Relaxed structures: P-3m1 PtSe2(0001) on Fm-3m Ni(111)

3 cells of PtSe2(0001) on 7 of Ni(111), with [1-100] along [2-31]; the film is strained by +0.4% and +0.4% in the plane and −0.8% along its normal. The learned potential PET-MAD placed the film on the substrate, for up to three pairs of terminations. DFT then relaxed up to 6 Å on each side of the interface, with the rest of the substrate held and the rest of the film rigid, and the same atoms of each slab alone.

The interface (42 Ni, 9 Pt and 18 Se atoms), relaxed in r2SCAN+rVV10:
69
Lattice="-1.2265 6.3729 0 -4.9059 -4.2486 0 0 0 38.4" pbc="T T F"
Ni -4.906 -1.416 6.661
Ni -2.453 -1.416 6.661
Ni -3.679 0.708 6.661
Ni -1.226 0.708 6.661
Ni -4.906 2.832 6.661
Ni -2.453 2.832 6.661
Ni -1.226 4.957 6.661
Ni -4.906 -2.832 8.664
Ni -3.679 -0.708 8.664
Ni -1.226 -0.708 8.664
Ni -4.906 1.416 8.664
Ni -2.453 1.416 8.664
Ni -3.679 3.541 8.664
Ni -1.226 3.541 8.664
Ni -3.679 -2.124 10.667
Ni -4.906 0 10.667
Ni -2.453 0 10.667
Ni 0 0 10.667
Ni -3.679 2.124 10.667
Ni -1.226 2.124 10.667
Ni -2.453 4.249 10.667
Ni -4.906 -1.422 12.671
Ni -2.455 -1.415 12.67
Ni -3.682 0.706 12.663
Ni -1.225 0.705 12.662
Ni -4.902 2.832 12.67
Ni -2.452 2.833 12.662
Ni -1.226 4.955 12.664
Ni -2.454 1.416 14.639
Ni -4.907 -2.845 14.667
Ni -3.691 -0.701 14.666
Ni -1.23 -0.704 14.656
Ni -4.902 1.417 14.657
Ni -3.67 3.547 14.667
Ni -1.229 3.536 14.656
Ni -3.681 -2.123 16.641
Ni -2.466 0.012 16.64
Ni -3.667 2.129 16.642
Ni -1.232 2.112 16.641
Ni -4.917 -0.006 16.659
Ni -6.124 2.121 16.659
Ni -2.458 4.261 16.659
Se -2.457 1.413 18.64
Se -1.23 4.952 18.67
Se -3.682 -2.128 18.868
Pt -4.09 -0.002 20.106
Pt -0.412 0.705 20.104
Pt -2.864 3.537 20.106
Se -2.035 -0.686 21.376
Se -4.485 2.098 21.376
Se -0.848 2.827 21.376
Se -3.686 -2.127 23.888
Se -2.459 1.413 23.888
Se -1.233 4.954 23.888
Pt -4.095 -0.003 25.181
Pt -0.415 0.705 25.181
Pt -2.868 3.538 25.181
Se -2.051 -0.711 26.474
Se -4.503 2.121 26.474
Se -0.824 2.829 26.474
Se -3.683 -2.132 29.167
Se -2.456 1.409 29.167
Se -1.23 4.95 29.167
Pt -4.092 -0.008 30.444
Pt -0.413 0.7 30.444
Pt -2.866 3.532 30.444
Se -2.048 -0.716 31.742
Se -4.501 2.117 31.742
Se -0.822 2.825 31.742

The strained slab of P-3m1 PtSe2(0001) alone (9 Pt and 18 Se atoms), relaxed in r2SCAN+rVV10:
27
Lattice="-1.2265 6.3729 0 -4.9059 -4.2486 0 0 0 26.88" pbc="T T F"
Se -3.678 -2.131 6.88
Se -2.451 1.41 6.881
Se -1.225 4.95 6.879
Pt -4.087 -0.006 8.178
Pt -0.407 0.701 8.178
Pt -2.86 3.534 8.178
Se -2.044 -0.715 9.456
Se -4.496 2.118 9.456
Se -0.817 2.824 9.455
Se -3.682 -2.128 12.147
Se -2.456 1.413 12.147
Se -1.229 4.953 12.147
Pt -4.091 -0.003 13.44
Pt -0.412 0.705 13.44
Pt -2.865 3.537 13.44
Se -2.047 -0.712 14.733
Se -4.5 2.121 14.733
Se -0.821 2.829 14.733
Se -3.679 -2.132 17.425
Se -2.453 1.408 17.425
Se -1.226 4.949 17.425
Pt -4.088 -0.009 18.702
Pt -0.409 0.699 18.702
Pt -2.862 3.532 18.702
Se -2.044 -0.716 20.001
Se -4.497 2.116 20.001
Se -0.818 2.824 20.001
